Relaxed point defects in Zn2CdBeS4 (Pmn21)

Each is one defect in a periodic cell, named by the atoms that it adds and removes. Nearby atoms may have rearranged, and its site needn't be the most stable one. Unless it was free, the lattice is the bulk crystal's, which may come from another functional.

P in place of one S atom (Be8Cd8PS31Zn16, charge +1), relaxed in r2SCAN:
64
Lattice="7.6364 6.5152 -6.2214 7.6364 -6.5152 -6.2214 -7.6364 6.5152 -6.2214" pbc="T T T"
S 7.622 5.501 -16.099
Zn 5.714 4.305 -15.489
Zn 9.548 4.313 -15.52
S 7.631 1.334 -13.41
S 2.128 4.373 -13.255
S 5.49 4.35 -13.184
S 9.789 4.353 -13.206
S 2.133 10.867 -13.2
S 3.792 0.901 -12.998
S 3.815 7.421 -12.978
S 11.509 0.93 -12.934
Zn 1.874 2.166 -12.462
Zn 9.578 2.168 -12.451
Zn 5.682 2.158 -12.433
Be 3.803 5.343 -12.417
Cd 7.64 5.407 -12.398
Cd 0.029 5.512 -12.424
Zn 1.904 8.698 -12.395
Cd 0.005 12.009 -12.425
S 3.806 -1.312 -10.33
S 11.471 -1.315 -10.319
S 3.796 5.206 -10.298
S -1 2.348 -10.243
P 1.215 2.326 -10.228
S 5.885 2.169 -10.096
S 9.265 2.196 -10.123
S -1.726 8.671 -10.091
S 1.714 8.671 -10.079
S 7.634 -0.887 -9.904
S 7.637 5.59 -9.896
S 0.019 5.742 -9.9
Zn 5.754 -2.176 -9.333
Zn 9.515 -2.205 -9.348
Be 7.589 1.166 -9.322
Zn -1.791 4.44 -9.302
Zn 1.837 4.38 -9.319
Zn 5.724 4.367 -9.301
Zn 9.539 4.368 -9.29
Cd -3.828 7.482 -9.316
Cd 3.826 7.519 -9.271
Be -0.009 7.739 -9.308
Cd 11.079 0.823 -9.183
Cd 3.908 0.906 -9.242
Be 0.083 0.886 -9.122
S 7.651 -5.261 -7.298
S 7.628 1.321 -7.207
S -0.003 1.234 -7.109
S 5.536 -2.133 -7.005
S -2.113 4.354 -7.004
S 2.131 4.386 -6.989
S 5.51 4.359 -6.979
S 3.799 0.9 -6.763
Zn 5.803 -4.33 -6.307
Be 3.834 -1.178 -6.202
Zn -1.922 2.18 -6.21
Zn 1.914 2.202 -6.216
Zn 5.708 2.178 -6.193
Be -3.817 5.363 -6.236
Be 3.83 5.37 -6.218
Cd 0.003 5.519 -6.216
S 3.865 -1.386 -4.085
S 1.701 2.134 -3.901
S -1.705 2.155 -3.892
Be -0.005 1.133 -3.166

P in place of one S atom (Be8Cd8PS31Zn16, charge +3), loosely relaxed in r2SCAN:
64
Lattice="7.6364 6.5152 -6.2214 7.6364 -6.5152 -6.2214 -7.6364 6.5152 -6.2214" pbc="T T T"
S 7.645 5.596 -16.128
Zn 5.739 4.317 -15.573
Zn 9.541 4.32 -15.516
Cd 3.85 7.577 -15.534
S 7.658 1.318 -13.415
S 5.507 4.319 -13.264
S 9.762 4.318 -13.223
S 2.103 10.835 -13.214
S 3.908 0.824 -13.063
Zn 1.989 1.95 -13.13
S 11.455 0.873 -12.982
S 3.788 7.354 -13.007
Zn 5.755 2.172 -12.433
Zn 9.575 2.154 -12.4
S 2.115 4.145 -12.429
Be 3.989 5.386 -12.416
Cd 7.65 5.412 -12.432
Zn 1.905 8.656 -12.422
P 2.735 3.529 -10.452
S 11.488 -1.262 -10.308
S 3.761 -1.233 -10.314
S 4.091 5.178 -10.285
S -1.704 8.706 -10.153
S 9.377 2.135 -10.084
S -1.593 2.19 -10.101
S 6.097 2.151 -10.127
S 1.658 8.662 -10.109
Zn 9.457 -2.183 -9.974
S 7.709 5.618 -9.923
S 7.587 -0.939 -9.82
S -0.234 5.727 -9.841
Cd 3.938 1.106 -9.435
Cd -3.727 7.469 -9.402
Zn 5.65 -2.202 -9.322
Be 7.723 1.125 -9.302
Zn -2.031 4.338 -9.251
Zn 9.555 4.326 -9.315
Be -0.059 7.755 -9.296
Zn 5.999 4.271 -9.235
Cd 3.733 7.599 -9.241
Be -0.418 0.883 -9.115
Zn 1.386 4.52 -8.93
S 7.556 -5.29 -7.234
S 7.652 1.247 -7.193
S -0.033 1.266 -7.172
S 5.485 -2.2 -7.001
S 5.488 4.311 -6.99
S 3.805 0.883 -6.898
S -2.177 4.286 -6.949
S 2.033 4.365 -6.787
Be 3.796 -1.182 -6.269
Zn 5.705 2.125 -6.253
Zn 5.679 -4.357 -6.199
Zn -1.973 2.115 -6.169
Zn 1.952 2.077 -6.229
Be -3.861 5.291 -6.213
Be 3.845 5.365 -6.203
Cd 7.618 5.418 -6.212
Cd 7.495 -1.003 -6.134
Cd -0.183 5.578 -6.138
S 3.788 -1.334 -4.149
S -1.759 2.116 -3.867
S 1.699 2.079 -3.86
Be -0.064 1.122 -3.13

P in place of one S atom (Be8Cd8PS31Zn16, atomic moments summing to 0.6 μB), relaxed in r2SCAN:
64
Lattice="7.6364 6.5152 -6.2214 7.6364 -6.5152 -6.2214 -7.6364 6.5152 -6.2214" pbc="T T T"
S 7.637 5.63 -16.113
Zn 5.746 4.36 -15.537
Zn 9.527 4.36 -15.536
Cd 3.825 7.546 -15.533
S 7.636 1.299 -13.418
S 2.126 4.355 -13.221
S 5.521 4.385 -13.205
S 9.75 4.387 -13.204
S 2.127 10.88 -13.206
S 3.849 0.885 -13.015
S 11.423 0.887 -13.014
S 3.767 7.403 -13.003
Zn 1.949 2.16 -12.467
Zn 5.72 2.178 -12.427
Zn 9.551 2.18 -12.427
Be 3.804 5.356 -12.434
Cd 0 5.488 -12.427
Cd 7.634 5.507 -12.359
Zn 1.904 8.692 -12.424
Cd 0 12.017 -12.43
S 3.814 -1.296 -10.313
S 11.458 -1.296 -10.313
S 3.816 5.215 -10.312
S -1.712 2.173 -10.152
S 1.712 2.173 -10.152
S 5.945 2.163 -10.1
S 9.328 2.164 -10.1
S -1.685 8.686 -10.095
S 1.686 8.686 -10.095
S 7.637 -0.894 -9.899
S 0 5.621 -9.891
S 7.636 5.622 -9.856
Be 0 1.201 -9.404
Zn 5.74 -2.16 -9.326
Zn 9.533 -2.16 -9.326
Cd 3.811 1.03 -9.312
Be 7.636 1.161 -9.327
Zn -1.894 4.344 -9.317
Zn 1.894 4.345 -9.317
Zn 5.734 4.348 -9.314
Zn 9.538 4.349 -9.314
Cd -3.81 7.541 -9.324
Cd 3.81 7.541 -9.323
Be 0 7.678 -9.319
P 0.001 1.345 -7.274
S 7.636 -5.209 -7.2
S 7.636 1.299 -7.204
S 5.509 -2.159 -7
S -2.117 4.305 -6.985
S 2.118 4.308 -6.985
S 5.51 4.365 -6.985
S 3.868 0.889 -6.782
Zn 5.688 -4.355 -6.246
Be 3.832 -1.158 -6.212
Zn -1.929 2.063 -6.205
Zn 1.928 2.067 -6.206
Zn 5.731 2.177 -6.203
Be -3.803 5.336 -6.21
Be 3.804 5.338 -6.211
Cd 0 5.48 -6.214
S 3.82 -1.3 -4.09
S -1.701 2.16 -3.865
S 1.7 2.16 -3.865
Be 0 1.176 -3.09

P in place of one S atom (Be8Cd8PS31Zn16, charge +2, atomic moments summing to 0.6 μB), loosely relaxed in r2SCAN:
64
Lattice="7.6364 6.5152 -6.2214 7.6364 -6.5152 -6.2214 -7.6364 6.5152 -6.2214" pbc="T T T"
S 7.646 5.559 -16.117
Zn 5.72 4.314 -15.493
Zn 9.554 4.318 -15.5
S 7.634 1.324 -13.415
S 2.113 4.359 -13.236
S 5.494 4.363 -13.196
S 9.78 4.355 -13.199
S 2.131 10.867 -13.202
S 3.796 0.904 -12.998
S 11.483 0.914 -12.953
S 3.804 7.404 -12.964
Zn 1.877 2.135 -12.533
Zn 5.692 2.166 -12.46
Zn 9.571 2.168 -12.451
Be 3.8 5.329 -12.411
Cd 7.641 5.41 -12.398
Zn 1.902 8.702 -12.392
S 3.798 -1.311 -10.332
S 11.467 -1.328 -10.31
S -1.037 2.389 -10.295
P 1.101 2.435 -10.32
S 3.778 5.155 -10.293
S 5.941 2.195 -10.127
S 9.286 2.2 -10.127
S -1.701 8.677 -10.085
S 1.718 8.682 -10.077
S 7.63 -0.893 -9.883
S 7.632 5.587 -9.901
S 0.016 5.732 -9.916
Zn 5.745 -2.198 -9.346
Zn 9.504 -2.223 -9.344
Be 7.615 1.179 -9.332
Zn 5.731 4.369 -9.288
Zn 9.534 4.369 -9.289
Zn -1.827 4.499 -9.267
Cd -3.818 7.498 -9.32
Cd 3.811 7.496 -9.288
Be 0.011 7.746 -9.301
Cd 4.131 0.831 -9.181
Cd 11.045 0.798 -9.165
Zn 1.839 4.442 -9.237
Be -0.081 0.9 -9.094
S 7.636 -5.274 -7.314
S 7.628 1.338 -7.215
S -0.016 1.255 -7.122
S 5.524 -2.139 -7.01
S -2.122 4.355 -6.989
S 2.112 4.384 -6.956
S 5.497 4.359 -6.975
S 3.809 0.898 -6.743
Zn 5.763 -4.352 -6.389
Be 3.829 -1.183 -6.196
Cd 7.645 -0.982 -6.236
Zn -1.952 2.181 -6.199
Zn 1.928 2.195 -6.207
Zn 5.718 2.189 -6.18
Be -3.828 5.366 -6.236
Be 3.829 5.368 -6.206
Cd -0.016 5.529 -6.186
Cd 7.633 5.477 -6.235
S 3.855 -1.374 -4.083
S -1.719 2.135 -3.895
S 1.697 2.123 -3.904
Be -0.012 1.122 -3.18

P in place of one S atom (Be20Cd20PS79Zn40, charge -1), relaxed in r2SCAN:
160
Lattice="15.2728 0 0 7.6364 -6.5152 -12.4429 7.6364 13.0303 -6.2214" pbc="T T T"
S 19.085 5.224 -16.522
S 26.733 5.224 -16.522
S 13.583 2.166 -16.314
S 16.964 2.165 -16.315
S 21.215 2.16 -16.317
S 24.604 2.16 -16.313
S 15.274 5.604 -16.145
S 22.91 5.614 -16.103
Be 15.274 7.677 -15.557
Cd 19.087 1.034 -15.527
Cd 26.734 1.034 -15.526
Be 15.273 1.163 -15.54
Be 22.909 1.16 -15.543
Zn 13.391 4.366 -15.51
Zn 17.156 4.365 -15.509
Zn 21.006 4.354 -15.537
Zn 24.814 4.353 -15.534
Cd 19.058 7.552 -15.494
Cd 26.761 7.551 -15.495
Be 22.91 7.677 -15.541
P 15.272 7.846 -13.462
S 15.274 1.294 -13.416
S 22.909 1.289 -13.418
S 22.909 7.819 -13.419
S 9.763 -2.155 -13.221
S 13.148 -2.168 -13.207
S 17.397 -2.167 -13.207
S 20.782 -2.156 -13.221
S 13.145 4.339 -13.195
S 17.4 4.339 -13.194
S 20.787 4.344 -13.208
S 25.031 4.342 -13.206
S 11.454 0.89 -12.993
S 19.092 0.89 -12.994
S 11.434 7.413 -12.974
S 19.111 7.414 -12.973
Zn 13.35 -4.359 -12.416
Zn 17.197 -4.356 -12.416
Zn 9.564 -4.346 -12.441
Zn 20.982 -4.347 -12.44
Be 11.454 -1.166 -12.43
Be 19.091 -1.166 -12.43
Cd 15.272 -1.029 -12.417
Cd 22.908 -1.039 -12.408
Zn 13.347 2.171 -12.427
Zn 17.201 2.172 -12.425
Zn 20.983 2.159 -12.426
Zn 24.834 2.157 -12.422
Be 11.457 5.352 -12.44
Be 19.09 5.352 -12.438
Cd 22.909 5.49 -12.428
Cd 15.273 5.615 -12.447
Zn 13.421 8.646 -12.442
Zn 17.125 8.646 -12.443
Zn 20.987 8.671 -12.42
Zn 24.834 8.672 -12.426
S 11.452 -1.307 -10.309
S 19.091 -1.308 -10.309
S 11.456 5.211 -10.308
S 19.095 5.21 -10.306
S 13.572 -4.365 -10.092
S 16.974 -4.365 -10.092
S 9.334 -4.348 -10.141
S 21.212 -4.349 -10.141
S 9.328 2.154 -10.092
S 13.581 2.155 -10.095
S 16.966 2.155 -10.094
S 21.219 2.154 -10.094
S 13.579 8.684 -10.076
S 16.967 8.685 -10.075
S 21.221 8.675 -10.091
S 24.599 8.674 -10.093
S 7.633 -0.909 -9.879
S 15.27 -0.903 -9.883
S 15.273 5.608 -9.868
S 22.912 5.616 -9.886
Zn 9.527 -2.187 -9.295
Zn 13.376 -2.174 -9.314
Zn 17.164 -2.173 -9.317
Zn 21.013 -2.191 -9.292
Cd 11.458 1.018 -9.31
Cd 19.091 1.018 -9.311
Be 7.637 1.15 -9.314
Be 15.273 1.16 -9.321
Zn 9.539 4.348 -9.321
Zn 21.015 4.348 -9.319
Zn 13.389 4.353 -9.324
Zn 17.16 4.355 -9.327
Cd 11.467 7.546 -9.324
Cd 19.081 7.548 -9.323
Be 15.273 7.676 -9.316
Be 22.91 7.677 -9.314
Zn 9.532 10.862 -9.319
Zn 13.379 10.86 -9.314
Zn 17.165 10.859 -9.311
Zn 21.006 10.864 -9.318
S 7.635 1.277 -7.191
S 15.271 1.304 -7.198
S 7.634 7.816 -7.19
S 15.271 7.828 -7.186
S 13.153 -2.161 -6.984
S 17.393 -2.16 -6.988
S 5.476 -2.146 -6.978
S 9.796 -2.147 -6.98
S 9.761 4.351 -6.987
S 13.142 4.359 -6.987
S 17.403 4.361 -6.989
S 20.784 4.352 -6.988
S 9.771 10.865 -6.995
S 13.144 10.874 -6.98
S 17.4 10.871 -6.978
S 20.773 10.867 -6.993
S 11.461 0.913 -6.774
S 19.081 0.914 -6.774
S 11.447 7.412 -6.778
S 19.093 7.413 -6.777
Cd 7.637 -1.088 -6.217
Be 11.464 -1.148 -6.214
Be 19.082 -1.148 -6.214
Cd 15.273 -1.028 -6.201
Zn 5.718 2.158 -6.209
Zn 9.551 2.157 -6.208
Zn 13.349 2.174 -6.207
Zn 17.192 2.178 -6.21
Be 11.452 5.356 -6.21
Be 19.095 5.356 -6.209
Cd 7.637 5.484 -6.202
Cd 15.273 5.493 -6.222
Zn 9.559 8.681 -6.199
Zn 13.339 8.681 -6.206
Zn 17.199 8.68 -6.201
Zn 20.981 8.683 -6.197
Be 11.453 11.871 -6.202
Be 19.091 11.872 -6.201
Cd 7.637 11.993 -6.212
Cd 15.273 11.998 -6.194
S 3.815 -1.299 -4.089
S 11.454 -1.298 -4.09
S 11.455 5.216 -4.086
S 19.097 5.217 -4.086
S 5.948 2.159 -3.879
S 9.326 2.162 -3.878
S 13.582 2.164 -3.881
S 16.964 2.167 -3.882
S 7.636 -0.9 -3.671
S 15.27 -0.898 -3.667
S 7.637 5.615 -3.664
S 15.274 5.618 -3.68
Cd 3.818 1.026 -3.097
Cd 11.454 1.026 -3.096
Be 7.638 1.154 -3.101
Be 15.274 1.163 -3.105
Zn 5.747 4.345 -3.092
Zn 9.531 4.35 -3.094
Zn 13.385 4.352 -3.1
Zn 17.167 4.357 -3.101
S 7.637 1.298 -0.975
S 15.273 1.297 -0.99
S 3.821 0.896 -0.564
S 11.45 0.897 -0.564
